Relaxed surfaces of P5Sc3NbMg (P63mc)

Miller indices refer to the conventional cell with roughly a = 3.7 Å, c = 30.8 Å. A slab's termination, or an adsorbate's site, needn't be the most stable one. Unless it was free, the lattice is the bulk crystal's, which may come from another functional.

A (0001) slab (2 Mg, 2 Nb, 10 P and 6 Sc atoms), relaxed in r2SCAN with the first 14 atoms held:
20
Lattice="3.6805 0 0 -1.8403 3.1874 0 0 0 44.1681" pbc="T T F"
P 0 0 12.049
Sc 1.84 1.062 13.6
P 0 2.125 15.171
Sc 0 0 16.72
P 1.84 1.062 18.289
Nb 0 2.125 19.731
P 1.84 1.062 21.183
Mg 0 0 22.985
P 0 2.125 24.461
Sc 1.84 1.062 25.981
P 0 0 27.584
Sc 0 2.125 29.135
P 1.84 1.062 30.706
Sc 0 0 32.255
Mg 0 0 7.726
P 1.84 1.062 8.922
Sc 0 2.125 10.52
P 0 2.125 33.826
Nb 1.84 1.062 35.309
P 0 2.125 36.549

A (1 1 -2 20) slab (18 Mg, 18 Nb, 90 P and 54 Sc atoms), relaxed in r2SCAN with the first 60 atoms held:
180
Lattice="6.3749 0 0 0 48.1662 0 0 0 24.5864" pbc="T T F"
P 5.312 1.682 11.011
P 1.062 25.765 11.011
P 1.062 6.609 11.142
Sc 2.125 8.995 11.116
Nb 2.125 23.422 11.088
P 5.312 30.692 11.142
Sc 4.25 33.079 11.116
Nb 4.25 47.505 11.088
Mg 0 4.25 11.201
P 3.187 11.436 11.154
Sc 4.25 13.842 11.152
P 5.312 16.262 11.165
Sc 0 18.667 11.162
P 1.062 21.085 11.174
Mg 0 28.333 11.201
P 3.187 35.519 11.154
Sc 2.125 37.925 11.152
P 1.062 40.345 11.165
Sc 0 42.75 11.162
P 5.312 45.168 11.174
P 2.125 0.275 12.198
P 4.25 24.359 12.198
P 4.25 5.202 12.329
Sc 5.312 7.589 12.304
P 0 10.03 12.341
Sc 1.062 12.436 12.339
Sc 3.187 17.261 12.349
Nb 5.312 22.015 12.276
P 2.125 29.286 12.329
Sc 1.062 31.672 12.304
P 0 34.113 12.341
Sc 5.312 36.519 12.339
Sc 3.187 41.344 12.349
Nb 1.062 46.098 12.276
Mg 3.187 2.844 12.388
P 2.125 14.855 12.353
P 4.25 19.679 12.361
Mg 3.187 26.927 12.388
P 4.25 38.939 12.353
P 2.125 43.762 12.361
P 1.062 22.952 13.385
P 5.312 47.035 13.385
P 1.062 3.796 13.516
Sc 2.125 6.183 13.491
P 3.187 8.623 13.529
Sc 4.25 11.03 13.526
P 5.312 13.449 13.54
Sc 0 15.855 13.536
P 1.062 18.273 13.548
Nb 2.125 20.609 13.463
P 5.312 27.879 13.516
Sc 4.25 30.266 13.491
P 3.187 32.706 13.529
Sc 2.125 35.113 13.526
P 1.062 37.532 13.54
Sc 0 39.938 13.536
P 5.312 42.356 13.548
Nb 4.25 44.692 13.463
Mg 0 1.438 13.575
Mg 0 25.521 13.575
P 4.302 11.114 7.431
P 2.072 35.197 7.431
P 2.157 1.235 7.484
P 2.153 5.769 7.461
P 6.337 15.832 7.465
P 2.067 20.582 7.473
P 4.218 25.318 7.484
P 4.222 29.853 7.461
P 0.038 39.915 7.465
P 4.308 44.665 7.473
Sc 5.219 13.465 7.727
Sc 0.934 18.232 7.733
Sc 1.156 37.548 7.727
Sc 5.441 42.315 7.733
Mg 3.239 8.817 7.774
Sc 3.059 22.948 7.789
Mg 3.136 32.9 7.774
Sc 3.316 47.031 7.789
Nb 1.361 3.63 7.95
Nb 5.014 27.713 7.95
P 5.409 3.915 8.316
P 0.966 27.998 8.316
P 1.092 9.558 8.688
P 5.271 19.143 8.749
P 0.989 23.889 8.718
P 5.283 33.641 8.688
P 1.104 43.226 8.749
P 5.386 47.972 8.718
Mg 0.28 7.143 8.819
Sc 2.247 11.865 8.81
P 3.173 14.356 8.753
Mg 6.095 31.226 8.819
Sc 4.128 35.949 8.81
P 3.202 38.439 8.753
Nb 4.119 1.987 8.919
Sc 4.34 16.694 8.86
Sc 0.077 21.451 8.878
Nb 2.255 26.071 8.919
Sc 2.035 40.777 8.86
Sc 6.298 45.534 8.878
P 4.35 7.958 9.837
Sc 5.351 10.445 9.805
P 2.024 32.041 9.837
Sc 1.024 34.528 9.805
Nb 1.048 0.695 9.877
P 0.04 12.889 9.927
Sc 1.058 15.307 9.856
P 2.14 17.701 9.923
Sc 3.17 20.103 9.88
Nb 5.327 24.778 9.877
P 6.335 36.972 9.927
Sc 5.316 39.39 9.856
P 4.235 41.784 9.923
Sc 3.205 44.186 9.88
Mg 3.177 5.648 9.971
P 4.268 22.475 9.965
Mg 3.198 29.731 9.971
P 2.107 46.558 9.965
P 2.137 3.011 10.118
P 4.238 27.095 10.118
P 4.191 16.832 14.591
P 4.284 21.556 14.587
P 2.184 40.915 14.591
P 2.091 45.639 14.587
Sc 3.109 14.452 14.743
Nb 5.254 19.159 14.667
Sc 3.266 38.535 14.743
Nb 1.121 43.242 14.667
P 4.238 2.333 14.776
Sc 5.321 4.717 14.794
P 6.341 7.197 14.789
Sc 1.045 9.584 14.817
P 2.061 12.071 14.826
P 2.136 26.416 14.776
Sc 1.054 28.8 14.794
P 0.034 31.28 14.789
Sc 5.33 33.667 14.817
P 4.314 36.154 14.826
Mg 3.079 24.011 14.953
Mg 3.296 48.094 14.953
Nb 2.209 17.895 15.688
P 0.971 20.135 15.735
Nb 4.165 41.978 15.688
P 5.404 44.218 15.735
Sc 2.048 3.326 15.807
Sc 4.146 8.189 15.841
Sc 6.24 13.109 15.843
Mg 0.137 22.761 15.818
Sc 4.327 27.409 15.807
Sc 2.228 32.272 15.841
Sc 0.134 37.192 15.843
Mg 6.238 46.844 15.818
P 3.218 5.738 15.948
P 3.157 29.821 15.948
P 1.2 0.849 16.008
P 5.328 10.644 15.999
P 5.175 24.932 16.008
P 1.047 34.727 15.999
P 0.99 15.698 16.092
P 5.385 39.781 16.092
Nb 5.086 16.348 16.711
Nb 1.289 40.431 16.711
Mg 3.015 21.191 16.822
Mg 3.36 45.274 16.822
Sc 5.47 1.742 16.919
Sc 0.905 25.825 16.919
Sc 1.165 6.598 16.97
Sc 3.24 11.433 16.98
P 4.211 18.707 17.041
Sc 5.209 30.681 16.97
Sc 3.135 35.517 16.98
P 2.164 42.79 17.041
P 0.059 4.259 17.201
P 2.162 9.123 17.217
P 4.21 14.156 17.195
P 6.316 28.342 17.201
P 4.213 33.206 17.217
P 2.165 38.239 17.195
P 2.111 23.5 17.347
P 4.264 47.583 17.347

A (10-17) slab (8 Mg, 8 Nb, 40 P and 24 Sc atoms), relaxed in r2SCAN with the first 25 atoms held:
80
Lattice="3.6805 0 0 1.8403 38.2514 0 0 0 25.1077" pbc="T T F"
Mg 3.681 17.793 10.904
P 1.84 23.388 10.998
Sc 3.681 29.041 11.133
P 3.681 15.09 11.579
Sc 1.84 20.847 11.789
P 3.681 26.543 11.956
Nb 1.84 32.106 12.026
P 3.681 33.906 12.01
Sc 3.681 1.411 12.22
Mg 1.84 35.989 12.198
P 3.681 37.808 12.197
P 1.84 3.333 12.292
Sc 3.681 5.212 12.334
P 1.84 7.108 12.387
Sc 3.681 8.986 12.427
P 1.84 10.88 12.48
Nb 3.681 12.671 12.458
P 1.84 18.372 12.628
Sc 3.681 24.028 12.765
P 1.84 29.696 12.911
Mg 1.84 15.934 13.493
P 3.681 21.529 13.587
Sc 1.84 27.182 13.722
P 1.84 13.231 14.168
Sc 3.681 18.987 14.378
P 3.681 20.774 7.745
Sc 3.681 27.627 7.797
P 1.84 33.725 7.883
Mg 1.84 19.071 8.311
P 3.681 25.282 8.3
Sc 1.84 31.24 8.729
P 1.84 16.627 8.909
P 1.84 35.589 9.084
P 1.84 28.569 9.196
Sc 3.681 22.9 9.28
P 3.681 1.608 9.446
P 3.681 5.318 9.611
Nb 3.681 33.915 9.618
Sc 1.84 3.429 9.706
P 3.681 9.038 9.678
P 3.681 12.746 9.745
Mg 3.681 38.173 9.669
Sc 1.84 7.168 9.815
Sc 1.84 10.873 9.93
P 3.681 20.262 9.892
Nb 1.84 14.522 10.02
Sc 1.84 25.904 10.157
P 3.681 31.51 10.368
P 1.84 24.67 14.499
Nb 3.681 30.278 14.624
P 1.84 32.146 14.569
P 1.84 35.965 14.82
P 3.681 1.486 14.896
Sc 1.84 3.346 14.946
P 3.681 9.001 14.914
Sc 3.681 37.801 14.868
P 3.681 5.256 14.986
Sc 1.84 7.128 14.974
Nb 1.84 10.759 15.048
Mg 3.681 34.189 15.036
P 3.681 16.239 15.527
Sc 1.84 22.136 15.532
P 3.681 27.779 15.527
Mg 3.681 13.652 15.772
P 1.84 19.589 16.223
Sc 3.681 25.158 16.161
Nb 1.84 28.986 16.738
Sc 1.84 17.312 16.791
P 3.681 11.38 16.879
P 3.681 22.977 17.195
Mg 1.84 32.528 17.242
Nb 3.681 8.974 17.263
P 3.681 30.56 17.259
Sc 1.84 35.995 17.405
Sc 3.681 1.502 17.473
Sc 3.681 5.277 17.526
P 3.681 37.917 17.614
P 1.84 3.456 17.703
P 1.84 7.377 17.724
P 3.681 34.193 17.696

A (10-13) slab (8 Mg, 8 Nb, 40 P and 24 Sc atoms), relaxed in r2SCAN with the first 52 atoms held:
80
Lattice="3.6805 0 0 1.8403 32.5082 0 0 0 31.3761" pbc="T T F"
Sc 1.84 3.539 11.87
Sc 3.681 0.245 11.968
P 3.681 14.86 12.02
Sc 3.681 29.426 12.056
Nb 3.681 22.827 12.248
Mg 1.84 26.25 12.19
Sc 1.84 13.016 12.564
P 1.84 21.136 12.839
P 3.681 11.25 13.132
P 3.681 4.726 13.347
P 1.84 1.433 13.446
Sc 3.681 19.324 13.393
P 1.84 30.646 13.543
P 3.681 27.348 13.64
Mg 1.84 9.527 13.713
P 1.84 23.902 13.691
P 1.84 17.531 13.953
P 3.681 7.492 14.199
Sc 3.681 15.717 14.507
Nb 1.84 5.791 14.787
Sc 3.681 2.601 14.917
Sc 3.681 31.815 15.014
P 1.84 13.923 15.066
Sc 1.84 28.488 15.102
Mg 3.681 25.312 15.236
Nb 1.84 21.889 15.295
Sc 3.681 12.078 15.61
P 3.681 20.199 15.886
P 1.84 10.313 16.178
P 1.84 3.788 16.394
Sc 1.84 18.386 16.44
P 3.681 0.496 16.492
P 3.681 29.708 16.589
P 3.681 22.965 16.737
P 1.84 26.41 16.686
Mg 3.681 8.589 16.76
P 3.681 16.594 17
P 1.84 6.555 17.245
Sc 1.84 14.78 17.553
Nb 3.681 4.854 17.833
Sc 1.84 1.664 17.963
P 3.681 12.985 18.112
Sc 3.681 27.551 18.149
Sc 1.84 30.878 18.061
Nb 3.681 20.952 18.341
Mg 1.84 24.374 18.283
Sc 1.84 11.14 18.656
P 1.84 19.261 18.932
P 3.681 9.375 19.225
P 3.681 2.851 19.44
Sc 3.681 17.449 19.486
P 3.681 32.066 19.538
P 3.681 0.042 7.476
Mg 3.681 25.791 8.478
Sc 1.84 1.177 8.94
P 3.681 28.359 9.022
Sc 1.84 30.605 9.022
P 3.681 21.912 9.741
Nb 1.84 23.597 9.748
P 3.681 2.485 10.33
P 1.84 28.196 10.306
Sc 1.84 20.188 10.469
P 3.681 31.591 10.537
P 3.681 18.392 10.805
P 3.681 24.92 10.886
Sc 1.84 16.67 11.541
P 1.84 22.118 19.583
Mg 1.84 7.771 19.997
P 3.681 5.674 20.224
P 1.84 15.69 20.169
Sc 3.681 13.821 20.551
Sc 3.681 0.798 20.893
Nb 1.84 3.931 20.905
P 1.84 12.085 21.253
Sc 3.681 10.228 21.666
P 1.84 1.8 22.462
P 1.84 8.594 22.526
Mg 3.681 6.859 22.625
Nb 3.681 3.314 23.264
P 1.84 5 23.292
